Relaxed structures: Fm-3m LuS(100) on Cmcm InVO4(010)

8 cells of LuS(100) on 3 of InVO4(010), with [01-3] along [10-1]; the film is strained by +4.9% and −4.5% in the plane and +0.3% along its normal. The learned potential PET-MAD placed the film on the substrate, for up to three pairs of terminations. DFT then relaxed up to 6 Å on each side of the interface, with the rest of the substrate held and the rest of the film rigid, and the same atoms of each slab alone.

The interface (30 In, 40 Lu, 120 O, 40 S and 30 V atoms), relaxed in r2SCAN+rVV10:
260
Lattice="5.7511 6.6208 0 -11.5021 6.6208 0 0 0 48" pbc="T T F"
O -8.618 6.29 6.835
O -2.867 6.29 6.835
O 2.884 6.29 6.835
O -2.869 3.614 6.861
O 2.882 3.614 6.861
O -2.869 10.235 6.861
V -2.878 4.961 7.743
V 2.873 4.961 7.743
V -2.879 11.582 7.743
O -7.081 4.967 8.785
O -4.444 4.968 8.762
O -1.33 4.967 8.785
O 1.307 4.968 8.762
O -7.081 11.588 8.785
O -4.444 11.589 8.762
O -1.355 1.655 9.123
O 1.34 1.654 9.125
In -5.759 3.351 9.075
In -0.008 3.351 9.075
In -5.761 6.582 9.073
In -0.01 6.582 9.073
O -7.106 8.276 9.123
O -4.411 8.275 9.125
O -1.355 8.276 9.123
O 1.34 8.275 9.125
In -5.759 9.972 9.075
In -5.761 13.203 9.073
V -8.633 8.277 10.081
V -2.882 8.277 10.081
V 2.869 8.277 10.081
O -2.88 2.993 11.062
O -8.629 6.941 11.063
O -2.878 6.941 11.063
O 2.873 6.941 11.063
O -8.631 9.613 11.062
O -2.88 9.613 11.062
O -5.749 3.579 11.179
O 0.002 3.579 11.179
O -5.75 6.355 11.178
O 0.001 6.355 11.178
O -5.749 10.2 11.179
O -5.75 12.976 11.178
V -5.75 4.967 12.084
V 0.001 4.967 12.084
V -5.75 11.588 12.084
O -7.227 4.966 13.036
O -4.275 4.966 13.036
O -1.476 4.966 13.036
O 1.476 4.966 13.036
O 4.275 4.966 13.036
O -4.275 11.586 13.036
In -2.876 3.31 13.219
In 2.876 3.31 13.219
In -8.627 6.621 13.219
In -2.876 6.621 13.219
In 2.876 6.621 13.219
In -2.876 9.931 13.219
O -1.476 1.655 13.403
O -10.026 8.276 13.403
O -7.227 8.276 13.403
O -4.275 8.276 13.403
O -1.476 8.276 13.403
O 1.476 8.276 13.403
V 0 1.655 14.382
V -5.751 8.276 14.382
V 0 8.276 14.382
O 0 0.284 15.329
O 0 3.027 15.329
O -2.875 3.594 15.333
O 2.876 3.594 15.333
O -8.627 6.337 15.333
O -2.876 6.337 15.333
O 2.876 6.337 15.333
O -5.751 6.905 15.329
O 0 6.905 15.329
O -5.751 9.647 15.329
O 0 9.647 15.329
O -2.876 10.215 15.333
V -8.627 4.966 16.28
V -2.876 4.966 16.28
V 2.876 4.966 16.28
O -7.151 4.966 17.259
O -4.351 4.966 17.259
O -1.4 4.966 17.259
O 1.4 4.966 17.259
O -7.151 11.586 17.259
O -4.351 11.586 17.259
In 0 0 17.443
In -5.751 3.31 17.443
In 0 3.31 17.443
In -5.751 6.621 17.443
In 0 6.621 17.443
In -5.751 9.931 17.443
O -1.4 1.655 17.626
O 1.4 1.655 17.626
O -7.151 8.276 17.626
O -4.351 8.276 17.626
O -1.4 8.276 17.626
O 1.4 8.276 17.626
V -2.876 1.655 18.605
V -8.627 8.276 18.605
V -2.876 8.276 18.605
O -2.876 3.027 19.552
O -5.751 3.594 19.556
O 0 3.594 19.556
O -5.751 6.337 19.556
O 0 6.337 19.556
O -8.627 6.905 19.552
O -2.875 6.905 19.552
O 2.876 6.905 19.552
O -8.627 9.647 19.552
O -2.876 9.647 19.552
O -5.751 10.215 19.556
O -5.751 12.958 19.556
V -5.751 4.966 20.503
V 0 4.966 20.503
V -5.751 11.586 20.503
O -7.227 4.966 21.483
O -4.275 4.966 21.483
O -1.476 4.966 21.483
O 1.476 4.966 21.483
O 4.275 4.966 21.483
O -4.275 11.586 21.483
In -2.876 3.31 21.666
In 2.876 3.31 21.666
In -8.627 6.621 21.666
In -2.876 6.621 21.666
In 2.876 6.621 21.666
In -2.876 9.931 21.666
O -1.476 1.655 21.849
O -10.026 8.276 21.849
O -7.227 8.276 21.849
O -4.275 8.276 21.849
O -1.476 8.276 21.849
O 1.476 8.276 21.849
V -0.006 1.694 22.815
V -5.746 8.242 22.844
V 0.007 8.319 22.817
O -0.021 3.217 23.513
O -5.733 6.743 23.579
O 0.092 9.854 23.559
O -2.877 10.265 23.749
O 2.792 3.551 23.75
O -2.747 3.684 23.806
O -8.638 6.343 23.835
O 2.87 6.331 23.762
O -2.946 6.389 23.826
O 0.016 7.121 23.881
O -0.052 0.523 23.98
O -5.703 9.381 24.072
V 2.78 4.94 24.68
V -8.507 4.954 24.746
V -2.81 5.032 24.775
In -0.116 3.465 25.537
In -5.59 6.551 25.644
In 0.095 9.83 25.582
O 4.205 4.866 25.659
O -6.988 4.95 25.71
O -1.699 8.718 25.657
O -4.29 4.863 25.794
O 1.367 4.953 25.75
O -1.412 5.113 25.834
O -4.019 11.463 25.968
O 1.346 2.014 26.081
O -1.671 2.119 26.162
In 5.396 6.733 26.207
O -7.115 7.942 26.153
In -5.925 9.914 26.224
O 1.143 8.219 26.493
O -4.22 7.755 26.692
V -8.71 8.197 26.858
V -2.644 8.437 26.981
V -3.034 1.933 27.223
In 0.213 6.15 27.249
O -9.271 6.916 28.068
O -1.62 7.527 28.065
O -2.557 9.897 28.071
Lu -3.963 11.492 28.059
O -3.281 3.273 28.235
O 3.141 7.178 28.155
O -8.447 9.366 28.2
Lu -6.866 9.983 29.436
Lu -9.845 8.275 29.586
Lu -1.721 8.758 29.755
Lu -3.595 3.524 30.245
Lu 3.471 6.858 30.162
S -5.592 12.453 30.2
S -0.932 2.653 30.262
S -6.101 4.401 30.253
Lu -0.097 5.227 30.317
S -2.606 6.018 30.338
S -4.311 9.292 30.324
S 2.395 4.388 30.408
S 0.87 7.732 30.359
Lu -5.081 6.796 30.504
S -7.505 7.662 30.457
S 1.363 1.829 32.906
S 3.51 6.825 32.937
S -1.554 8.49 32.878
Lu -5.47 12.577 32.932
Lu -1.13 2.682 32.964
S -3.662 3.499 32.97
Lu 2.418 4.341 33.027
Lu -6.179 4.361 32.957
S -8.713 5.149 32.969
S -0.089 5.174 32.974
Lu -2.615 5.974 33
S -5.11 6.811 33.044
Lu -7.618 7.628 33.038
Lu 0.977 7.662 33
Lu -4.09 9.291 32.983
S -6.582 10.127 32.977
Lu 1.346 1.851 35.657
S -1.17 2.679 35.657
Lu -3.687 3.507 35.657
S -6.203 4.334 35.657
S 2.424 4.334 35.657
Lu -8.719 5.162 35.657
Lu -0.092 5.162 35.657
S -2.608 5.989 35.657
Lu -5.124 6.817 35.657
Lu 3.502 6.817 35.657
S -7.64 7.645 35.657
S 0.986 7.645 35.657
Lu -1.53 8.472 35.657
S -4.046 9.3 35.657
Lu -6.562 10.127 35.657
S -5.484 12.61 35.657
S 1.346 1.852 38.296
S -3.686 3.507 38.296
S -8.719 5.162 38.296
S -0.092 5.162 38.296
S -5.124 6.817 38.296
S 3.502 6.817 38.296
S -1.53 8.472 38.296
S -6.562 10.128 38.296
Lu -1.169 2.678 38.356
Lu -6.201 4.333 38.356
Lu 2.425 4.333 38.356
Lu -2.607 5.988 38.356
Lu -7.639 7.643 38.356
Lu 0.987 7.643 38.356
Lu -4.045 9.298 38.356
Lu -5.483 12.609 38.356
Lu 1.353 1.848 40.858
Lu -3.679 3.503 40.858
Lu -8.711 5.158 40.858
Lu -0.085 5.158 40.858
Lu -5.117 6.813 40.858
Lu 3.51 6.813 40.858
Lu -1.523 8.469 40.858
Lu -6.555 10.124 40.858
S -1.163 2.677 41.166
S -6.195 4.332 41.166
S 2.431 4.332 41.166
S -2.601 5.987 41.166
S -7.633 7.642 41.166
S 0.994 7.642 41.166
S -4.039 9.297 41.166
S -5.476 12.608 41.166

The strained slab of Fm-3m LuS(100) alone (40 Lu and 40 S atoms), relaxed in r2SCAN+rVV10:
80
Lattice="5.7511 6.6208 0 -11.5021 6.6208 0 0 0 25.6" pbc="T T F"
S -1.186 2.616 7.303
S -6.218 4.271 7.303
S 2.409 4.272 7.303
S -2.624 5.927 7.304
S -7.656 7.582 7.303
S 0.971 7.582 7.303
S -4.061 9.237 7.304
S -5.499 12.547 7.304
Lu 1.33 1.789 7.649
Lu -3.702 3.444 7.649
Lu -8.734 5.099 7.649
Lu -0.108 5.099 7.649
Lu -5.14 6.754 7.649
Lu 3.487 6.754 7.649
Lu -1.545 8.41 7.649
Lu -6.578 10.065 7.649
Lu -1.186 2.617 10.069
Lu -6.218 4.273 10.069
Lu 2.409 4.272 10.069
Lu -2.623 5.927 10.069
Lu -7.656 7.583 10.069
Lu 0.971 7.583 10.069
Lu -4.061 9.238 10.069
Lu -5.499 12.549 10.069
S 1.33 1.79 10.192
S -3.702 3.445 10.192
S -8.734 5.1 10.192
S -0.107 5.1 10.192
S -5.139 6.755 10.192
S 3.487 6.755 10.192
S -1.545 8.41 10.192
S -6.577 10.066 10.192
Lu 1.33 1.791 12.802
S -1.186 2.618 12.802
Lu -3.702 3.446 12.802
S -6.218 4.274 12.802
S 2.409 4.273 12.802
Lu -8.734 5.101 12.802
Lu -0.107 5.101 12.802
S -2.624 5.929 12.802
Lu -5.14 6.756 12.802
Lu 3.487 6.756 12.802
S -7.656 7.584 12.802
S 0.971 7.584 12.802
Lu -1.545 8.412 12.802
S -4.061 9.239 12.802
Lu -6.577 10.067 12.802
S -5.499 12.549 12.802
S 1.33 1.791 15.441
S -3.702 3.446 15.441
S -8.734 5.101 15.441
S -0.107 5.101 15.441
S -5.14 6.756 15.441
S 3.487 6.756 15.441
S -1.545 8.412 15.441
S -6.577 10.067 15.441
Lu -1.185 2.617 15.5
Lu -6.217 4.272 15.5
Lu 2.41 4.272 15.5
Lu -2.622 5.927 15.5
Lu -7.655 7.583 15.5
Lu 0.972 7.583 15.5
Lu -4.06 9.238 15.5
Lu -5.498 12.548 15.5
Lu 1.338 1.787 18.002
Lu -3.695 3.442 18.002
Lu -8.727 5.097 18.002
Lu -0.1 5.097 18.002
Lu -5.132 6.753 18.002
Lu 3.494 6.753 18.002
Lu -1.538 8.408 18.002
Lu -6.57 10.063 18.002
S -1.178 2.616 18.311
S -6.211 4.271 18.311
S 2.416 4.271 18.311
S -2.616 5.926 18.311
S -7.648 7.582 18.311
S 0.978 7.582 18.311
S -4.054 9.237 18.311
S -5.492 12.547 18.311
